Relaxed surfaces of WScP3O12 (R-3)

Miller indices refer to the conventional cell with roughly a = 8.7 Å, c = 22.3 Å. A slab's termination, or an adsorbate's site, needn't be the most stable one. Unless it was free, the lattice is the bulk crystal's, which may come from another functional.

A (01-12) slab (48 O, 12 P, 4 Sc and 4 W atoms), relaxed in r2SCAN with the first 24 atoms held:
68
Lattice="8.6159 0 0 0 8.9872 0 0 0 27.2251" pbc="T T F"
O 1.228 8.333 11.468
O 1.579 5.349 11.616
W 4.308 2.186 11.837
Sc 0 6.717 11.862
O 7.348 5.051 12.065
O 6.943 7.907 12.11
P 7.365 3.568 12.232
P 5.458 7.974 12.243
O 5.046 0.502 12.342
O 5.864 3.088 12.386
O 8.171 2.985 13.343
O 3.567 2.307 13.561
O 5.049 7.408 13.664
O 0.445 6.729 13.882
O 2.752 6.627 14.839
O 3.57 0.226 14.883
P 3.157 1.74 14.982
P 1.251 6.146 14.993
O 1.673 1.808 15.115
O 1.268 4.664 15.161
Sc 0 2.997 15.363
W 4.308 7.529 15.388
O 7.037 4.366 15.609
O 7.388 1.381 15.757
O 0.643 2.551 7.46
O 4.677 2.006 7.681
O 7.713 4.377 8.532
O 7.011 1.714 8.625
P 5.469 1.341 8.709
O 5.833 6.012 8.667
O 5.431 8.81 8.851
W 0.014 2.581 9.028
P 7.215 5.675 9.031
Sc 4.205 7.241 9.3
O 2.679 8.502 9.391
O 3.067 5.561 9.557
O 0.774 1.017 9.708
O 8.125 6.599 9.72
O 1.494 3.64 9.751
O 5.086 1.922 10.163
P 1.873 0.22 10.453
P 2.362 4.653 10.538
O 7.779 2.941 10.887
O 2.738 1.269 11.201
O 4.633 7.24 11.226
O 3.463 3.781 11.274
O 3.983 2.475 15.999
O 5.153 5.933 15.951
O 5.878 8.446 16.024
O 0.837 6.774 16.338
P 6.254 5.062 16.687
P 6.742 0.507 16.773
O 3.53 7.792 17.063
O 0.49 3.115 17.506
O 7.122 6.075 17.475
O 7.841 8.698 17.517
O 5.549 4.153 17.668
O 5.937 1.212 17.834
Sc 4.411 2.473 17.926
P 1.401 4.04 18.194
W 8.602 7.133 18.197
O 3.185 0.904 18.374
P 3.147 8.373 18.516
O 2.783 3.702 18.558
O 1.605 8 18.6
O 0.903 5.338 18.694
O 3.939 7.709 19.544
O 7.973 7.164 19.765

A (10-14) slab (72 O, 18 P, 6 Sc and 6 W atoms), relaxed in r2SCAN:
102
Lattice="8.6159 0 0 0 12.45 0 0 0 30.1386" pbc="T T F"
O 2.663 3.647 7.08
O 7.158 5.42 7.885
O 0.859 12.017 7.861
P 2.202 4.319 8.277
O 1.342 5.493 8.471
O 1.525 3.103 9.292
O 3.505 4.629 9.26
P 7.41 5.577 9.303
P 1.068 11.795 9.282
O 2.499 11.744 9.843
O 8.008 6.845 9.915
O 0.29 10.6 9.917
O 7.99 4.258 10.032
O 0.488 0.753 10.065
O 5.936 5.553 10.063
W 0.165 2.544 10.342
Sc 0.042 8.69 10.442
W 4.357 5.056 10.796
O 3.7 6.874 10.79
O 4.047 9.348 10.802
O 4.84 0.834 10.921
O 7.04 2.008 10.98
Sc 4.051 11.429 11.006
O 4.949 3.291 11.064
O 1.773 8.347 11.326
P 3.277 8.218 11.416
P 5.597 1.959 11.572
O 2.684 4.531 11.761
O 7.414 9.031 11.948
O 0.879 2.828 11.978
O 5.841 11.022 12.178
O 5.039 5.482 12.592
O 2.949 11.441 12.663
P 2.004 3.665 12.831
P 6.702 10.011 12.848
O 3.634 8.115 12.952
O 5.656 1.961 13.07
O 2.881 2.578 13.359
O 7.789 10.711 13.749
O 1.247 4.504 13.802
O 5.881 9.167 13.885
P 5.499 5.3 14.045
O 6.989 5.229 14.118
P 3.053 11.528 14.159
O 3.885 0.166 14.732
O 5.062 6.701 14.701
W 4.336 8.398 14.698
O 3.527 10.154 14.723
O 1.566 11.682 14.667
Sc 4.374 2.195 14.753
O 4.732 4.243 14.77
O 7.862 0.311 15.438
O 8.192 2.77 15.369
Sc 8.55 4.818 15.386
O 0.423 6.846 15.407
O 0.781 9.309 15.416
W 8.588 11.064 15.44
O 2.742 7.781 15.471
O 5.935 1.784 16.021
P 1.255 7.934 15.979
P 7.425 1.712 16.093
O 3.061 2.509 16.337
O 7.043 10.295 16.253
O 5.135 8.751 16.389
O 1.427 4.435 16.779
O 7.268 5.052 17.069
O 0.674 11.348 17.187
P 2.304 3.347 17.307
P 6.222 9.452 17.291
O 7.885 1.53 17.547
O 1.358 8.022 17.476
O 7.083 8.441 17.96
O 3.429 4.184 18.161
O 5.51 10.431 18.191
O 1.624 2.481 18.377
P 7.327 5.053 18.566
P 1.031 11.245 18.723
O 2.535 11.116 18.813
O 7.975 3.722 19.075
Sc 0.257 8.033 19.133
O 5.884 5.005 19.159
O 8.083 6.179 19.217
O 0.608 0.139 19.349
W 8.567 1.956 19.342
O 0.261 10.115 19.336
Sc 4.266 10.773 19.697
W 4.143 4.469 19.797
O 6.988 1.46 20.076
O 4.934 2.755 20.106
O 3.82 6.26 20.074
O 4.916 0.167 20.223
O 4.018 8.863 20.221
O 1.809 7.719 20.296
P 5.514 1.436 20.835
O 2.783 3.909 20.847
O 0.803 2.384 20.879
P 3.24 7.667 20.856
O 2.966 1.519 21.668
P 2.106 2.694 21.861
O 5.766 1.593 22.254
O 3.449 7.445 22.278
O 1.645 3.366 23.059

A (01-12) slab (48 O, 12 P, 4 Sc and 4 W atoms), relaxed in r2SCAN:
68
Lattice="8.6159 0 0 0 8.9872 0 0 0 27.4324" pbc="T T F"
O 3.709 1.775 7.282
O 0.538 6.783 7.74
P 3.156 1.727 8.627
O 2.875 6.493 8.743
O 1.645 1.791 8.833
P 1.278 6.107 8.79
O 1.261 4.617 8.997
O 3.442 0.076 9.142
Sc 0.137 2.936 9.432
O 7.097 4.229 9.36
O 7.464 1.313 9.498
W 4.159 7.496 9.603
O 5.909 8.304 9.619
O 5.189 5.854 9.669
O 3.865 2.46 9.757
O 0.94 6.749 10.242
P 6.71 0.421 10.426
P 6.249 4.939 10.362
O 7.166 5.982 11.147
O 7.766 8.539 11.239
O 3.639 7.492 11.322
O 5.798 1.057 11.423
O 0.369 3.09 11.434
O 5.577 4.115 11.413
Sc 4.302 2.527 11.712
W 8.603 6.961 11.834
O 2.999 0.864 12.036
O 2.691 3.75 12.256
P 1.214 3.829 12.447
O 0.769 5.33 12.481
O 1.498 7.938 12.52
P 2.961 8.449 12.513
O 7.78 7.139 13.552
O 4.904 2.412 13.721
O 3.712 8.03 13.712
O 0.836 3.303 13.881
P 5.655 1.993 14.92
O 7.118 2.504 14.913
O 7.847 5.112 14.951
P 7.402 6.613 14.986
O 5.925 6.692 15.177
O 5.617 0.59 15.397
W 0.013 3.48 15.598
Sc 4.314 7.915 15.721
O 2.818 0.398 16.01
O 3.039 6.327 16.019
O 8.246 7.352 15.998
O 4.977 2.95 16.11
O 0.85 1.903 16.194
O 1.45 4.459 16.286
P 1.906 1.033 17.007
P 2.367 5.503 17.07
O 7.676 3.693 17.19
O 4.751 7.982 17.676
O 2.707 2.138 17.813
W 4.457 2.945 17.83
O 3.427 4.588 17.763
O 1.152 0.141 17.934
Sc 8.479 7.506 18
O 1.519 6.213 18.073
O 5.174 1.379 18.29
O 7.355 5.825 18.436
P 7.338 4.335 18.642
O 6.971 8.651 18.599
O 5.741 3.949 18.689
P 5.46 8.715 18.805
O 8.078 3.658 19.693
O 4.906 8.667 20.15

A (11-26) slab (96 O, 24 P, 8 Sc and 8 W atoms), relaxed in r2SCAN with the first 62 atoms held:
136
Lattice="12.45 0 0 -5.9625 13.6802 0 0 0 27.5681" pbc="T T F"
O 5.691 3.859 11.641
O -0.484 8.849 11.642
O 7.213 1.878 11.705
P 2.504 11.531 11.688
O 2.378 13.109 11.658
O -1.304 4.812 11.767
P 4.096 7.688 11.754
Sc 2.689 1.172 11.933
O 4.769 1.476 11.861
W 8.941 1.184 11.968
O 0.672 0.786 12.179
P 5.828 2.477 12.184
O 10.667 0.461 12.332
O 9.646 2.926 12.289
O 3.883 11.307 12.411
O 4.904 8.842 12.454
P -3.727 9.291 12.559
O 1.428 10.982 12.564
Sc -0.589 10.596 12.809
W 5.609 10.584 12.775
O -2.669 10.292 12.881
P 10.454 4.08 12.989
O 3.404 6.956 12.976
O 7.337 9.89 13.037
P 12.046 0.237 13.055
O 2.584 2.919 13.101
O 8.86 7.909 13.102
O 6.21 12.339 13.085
O 9.475 5.016 13.615
O 3.014 0.124 13.728
O 6.015 2.581 13.742
O 8.535 1.048 13.826
O -0.914 3.505 13.84
O -0.888 12.293 13.953
O 11.966 0.71 14.468
P 2.504 3.392 14.513
O 2.378 4.97 14.483
O 1.251 7.418 14.531
O -0.272 9.4 14.466
O 5.183 10.353 14.592
P -1.866 13.229 14.579
O -1.194 7.017 14.687
W 2.978 6.724 14.793
Sc 9.176 6.713 14.759
O 7.159 6.327 15.005
P -0.135 8.017 15.009
O 3.683 8.467 15.115
O 3.883 3.168 15.236
O 4.705 6.001 15.157
O 4.904 0.703 15.279
P 8.723 1.152 15.384
O 1.428 2.842 15.389
W 5.609 2.445 15.601
Sc -0.589 2.457 15.635
O 9.781 2.152 15.707
P 4.491 9.621 15.814
O -2.558 12.497 15.801
O 7.337 1.751 15.863
O 6.21 4.199 15.911
P 6.084 5.778 15.88
O -3.378 8.46 15.926
O 2.897 13.449 15.927
O 8.11 5.59 7.014
O 2.697 3.042 7.699
O 8.908 2.35 7.75
O 8.701 7.942 7.847
P 8.525 6.356 8.175
O -3.155 10.785 8.52
O -2.413 6.091 8.648
O 5.771 11.835 8.709
P 3.295 3.22 9.007
O 4.521 9.604 9.027
O 6.952 9.566 8.99
P 8.723 2.788 9.117
O -0.009 4.406 9.139
W -3.637 9.291 9.135
O -0.899 13.423 9.087
O 4.423 4.212 9.184
O 0.649 8.829 9.343
P 5.73 10.512 9.31
O 7.632 6.303 9.438
Sc 2.592 9.351 9.379
O -1.834 8.724 9.53
O 7.423 3.46 9.561
O 9.868 3.759 9.677
W -1.34 5.123 9.878
Sc 6.126 4.973 10.019
O 9.08 1.568 10.156
O 2.833 2.518 10.236
P -0.499 8.354 10.228
P -1.513 12.779 10.234
O -0.469 6.801 10.251
O 2.518 11.089 10.253
O -2.849 13.19 10.778
O 5.895 10.637 10.919
O 4.99 6.738 11.018
O 2.941 8.265 10.964
O -3.93 9.226 11.009
O -0.859 11.656 10.968
O 3.597 10.571 16.55
O 9.447 5.653 16.6
O 2.693 6.672 16.649
O 0.067 8.082 16.559
O 5.647 9.044 16.604
O -1.013 4.119 16.79
O 11.718 1.11 17.332
P 10.101 4.53 17.334
O 6.069 6.219 17.315
P -3.363 8.955 17.34
O -3.393 10.507 17.317
O 5.47 2.06 17.412
Sc 2.461 12.336 17.549
W -2.522 12.186 17.691
O -1.281 13.55 17.891
O 7.127 0.168 18.007
O -2.029 8.585 18.038
O 0.955 11.006 18.13
Sc 5.996 7.958 18.189
O 7.939 8.48 18.225
P 2.858 6.797 18.258
W -0.225 8.018 18.433
O -3.853 12.903 18.429
O 4.165 13.096 18.384
P 5.827 0.841 18.451
O 9.486 3.886 18.481
O 4.067 7.704 18.541
P 11.256 0.408 18.561
O 1.636 7.743 18.578
O 2.817 5.474 18.859
O -1.45 11.217 18.92
O -0.708 6.524 19.048
P 0.063 10.953 19.393
O -0.114 9.367 19.721
O 5.642 1.279 19.818
O 11.853 0.587 19.869
O 0.478 11.719 20.554

A (0001) slab (48 O, 12 P, 4 Sc and 4 W atoms), relaxed in r2SCAN:
68
Lattice="8.6159 0 0 -4.3079 7.4616 0 0 0 28.7097" pbc="T T F"
O 4.274 0.682 7.548
O 2.761 3.42 7.548
O 5.889 3.36 7.548
Sc 0 0 7.913
O 6.774 0.411 8.213
O 1.277 1.39 8.213
O 4.873 5.66 8.213
P 5.265 0.364 8.564
P 1.99 2.72 8.564
P 5.668 4.378 8.564
O 0.776 3.619 9.07
O -1.561 4.98 9.07
O 0.786 6.324 9.07
O 5.138 1.187 9.91
O 2.767 2.419 9.91
O 5.019 3.856 9.91
W 0 4.974 10.094
W 4.308 2.487 11.043
O -0.787 3.649 11.218
O 1.541 4.956 11.218
O -0.755 6.318 11.218
O 3.613 1.115 12.129
O 5.844 2.571 12.129
O 3.467 3.776 12.129
P -1.273 2.907 12.506
P 2.427 4.905 12.506
P -1.154 7.111 12.506
O -0.51 1.629 12.625
O 3.152 6.205 12.625
O -2.642 7.089 12.625
O -1.269 3.84 13.672
O 1.617 4.443 13.672
O -0.348 6.64 13.672
Sc 0 0 13.797
Sc 0 4.974 14.913
O 6.999 0.531 15.038
O 1.269 1.134 15.038
O 4.656 5.796 15.038
O 0.51 3.346 16.085
O -1.666 5.347 16.085
O 1.156 6.231 16.085
P 6.189 0.069 16.204
P 1.273 2.067 16.204
P 5.462 5.325 16.204
O 5.149 1.199 16.581
O 2.772 2.403 16.581
O 5.003 3.859 16.581
O 7.075 0.018 17.492
O 0.787 1.326 17.492
O 5.063 6.118 17.492
W 4.308 2.487 17.667
W 0 0 18.616
O 3.596 1.118 18.8
O 5.849 2.555 18.8
O 3.478 3.788 18.8
O -0.776 1.355 19.64
O 3.522 6.112 19.64
O -2.746 7.456 19.64
P 2.948 0.597 20.145
P 6.625 2.254 20.145
P 3.351 4.611 20.145
O -1.277 3.585 20.497
O 1.842 4.563 20.497
O -0.565 6.775 20.497
Sc 0 4.974 20.797
O 2.727 1.614 21.161
O 5.855 1.555 21.161
O 4.342 4.293 21.161

A (11-29) slab (120 O, 30 P, 10 Sc and 10 W atoms), relaxed in r2SCAN with the first 82 atoms held:
170
Lattice="14.9231 0 0 -2.4872 14.9349 0 0 0 28.4976" pbc="T T F"
O 5.427 2.351 11.65
W 2.487 5.382 11.627
O 13.28 0.127 11.768
O 8.858 12.002 11.932
O 6.109 4.717 11.95
O 8.777 4.661 11.983
O 9.907 2.472 12.093
O 0.042 8.829 12.086
O 1.172 6.64 12.197
O 3.84 6.584 12.229
O -1.396 14.234 12.248
O 11.592 11.174 12.411
O 4.522 8.95 12.53
W 7.462 5.919 12.553
O 3.299 0.518 12.711
Sc 4.974 10.963 12.667
P 9.891 8.255 12.782
O 0.037 2.961 12.968
O 5.527 12.969 12.98
O 6.093 7.089 13.094
O 8.788 7.152 13.057
P 0.437 7.687 13.111
O 3.71 14.775 13.104
O 11.317 0.484 13.245
P 4.596 7.6 13.161
O 11.213 7.733 13.235
P -0.437 14.82 13.228
P 10.327 14.907 13.177
O 8.622 0.421 13.281
O 2.45 4.612 13.371
O 9.396 9.539 13.358
O -0.812 7.055 13.627
P 5.032 14.253 13.556
Sc 9.949 11.545 13.671
W 9.949 1.654 13.786
O 10.401 13.558 13.809
O 3.331 11.334 13.927
O 1.315 0.933 14.142
O 13.571 0.989 14.11
O 1.396 8.274 14.091
O 7.504 5.101 14.245
O -0.042 13.679 14.252
O 8.633 2.912 14.356
O 11.301 2.856 14.388
O 6.065 10.506 14.407
O 4.13 7.446 14.57
W 0 2.191 14.712
O 11.984 5.222 14.689
Sc 12.436 7.235 14.826
P 2.429 4.527 14.941
O 8.274 11.725 14.87
O 12.988 9.241 15.139
O 5.012 14.168 15.127
O 1.326 3.424 15.216
O 13.555 3.361 15.253
P 12.057 3.873 15.32
P 7.898 3.96 15.27
O 11.172 11.047 15.263
P 2.866 11.18 15.336
O 3.751 4.005 15.394
P 7.025 11.093 15.387
O -1.326 11.628 15.44
O 1.368 11.691 15.404
O 9.912 0.885 15.53
O 1.935 5.811 15.517
P 12.494 10.525 15.715
O 6.65 3.327 15.786
Sc 2.487 7.817 15.83
W 0 12.861 15.945
O 2.939 9.83 15.968
O 10.793 7.606 16.086
O 8.858 4.547 16.25
O 6.29 12.14 16.301
O 3.622 12.196 16.269
O 0.042 1.373 16.404
O 7.419 9.951 16.411
O -1.315 14.119 16.515
O 1.353 14.063 16.547
O 13.527 6.778 16.566
O 11.592 3.719 16.729
O 4.522 1.494 16.848
W 4.974 13.398 16.871
O 1.169 6.424 7.591
O 12.406 6.456 8.229
O 6.871 6.196 8.384
O 3.294 12.247 8.537
O 10.949 8.481 8.571
O 13.395 8.857 8.796
P 0.879 6.39 9.01
P 12.288 7.754 8.982
O 8.308 8.174 9.071
O 9.364 5.931 9.3
P 7.995 6.476 9.253
O 5.782 3.771 9.554
O -0.282 5.59 9.57
O 0.702 7.844 9.666
W 9.572 9.299 9.651
O 0.85 10.473 9.822
O 8.468 10.685 9.815
O 8.904 3.123 9.929
O 2.185 5.988 9.898
P 3.284 12.565 9.948
Sc 12.654 5.281 10.012
O 11.026 10.559 10.047
O 7.272 12.964 10.154
W -0.271 9.296 10.264
O 12.149 12.727 10.415
O 2.708 13.898 10.407
O 12.39 7.34 10.47
Sc 12.362 14.673 10.732
O 0.388 1.716 10.77
O 7.514 6.63 10.827
O -1.566 10.582 10.827
P 5.387 3.738 10.947
O 11.018 4.361 10.861
O 13.639 3.62 10.95
P 9.649 3.712 11.031
P 11.994 11.309 10.978
P 7.697 11.828 10.969
O 3.863 4.224 11.141
O 3.752 11.699 11.051
O 1.22 4.017 11.161
O 9.845 8.403 11.198
P 0.029 3.066 11.397
O 6.639 10.875 11.518
Sc 5.022 0.487 11.71
Sc 4.927 3.359 16.788
O 0.822 7.905 16.979
P 9.92 0.779 17.1
O 12.54 10.377 17.3
O 6.242 14.763 17.337
O 3.71 7.081 17.446
O 3.598 14.556 17.357
P 0.3 0.133 17.467
O 11.232 0.225 17.547
P -0.235 6.952 17.529
P 10.391 7.471 17.52
P 4.561 0.107 17.551
O 11.367 14.419 17.637
O 9.56 2.129 17.727
O 9.028 8.199 17.671
O -0.052 12.15 17.67
Sc 10.022 4.107 17.765
O 9.995 11.44 18.027
O 4.753 4.882 18.09
O 10.236 6.053 18.083
W 7.732 9.484 18.233
O 0.19 5.816 18.344
P 4.177 6.215 18.55
O 11.359 8.221 18.45
Sc 9.731 13.499 18.485
O 1.045 0.722 18.569
O 5.276 12.792 18.599
O -1.007 8.095 18.682
O 6.611 8.307 18.676
W 12.813 9.481 18.846
O 6.76 10.936 18.831
O 4.167 0.075 18.943
O 7.744 13.19 18.928
P -0.534 12.304 19.244
O -1.902 12.849 19.198
O -0.847 10.606 19.427
P 10.096 11.026 19.515
P 6.582 12.39 19.488
O 8.99 9.923 19.701
O 11.436 10.299 19.926
O 4.167 6.533 19.961
O 0.591 12.584 20.114
O 9.979 12.325 20.269
O 6.293 12.356 20.907
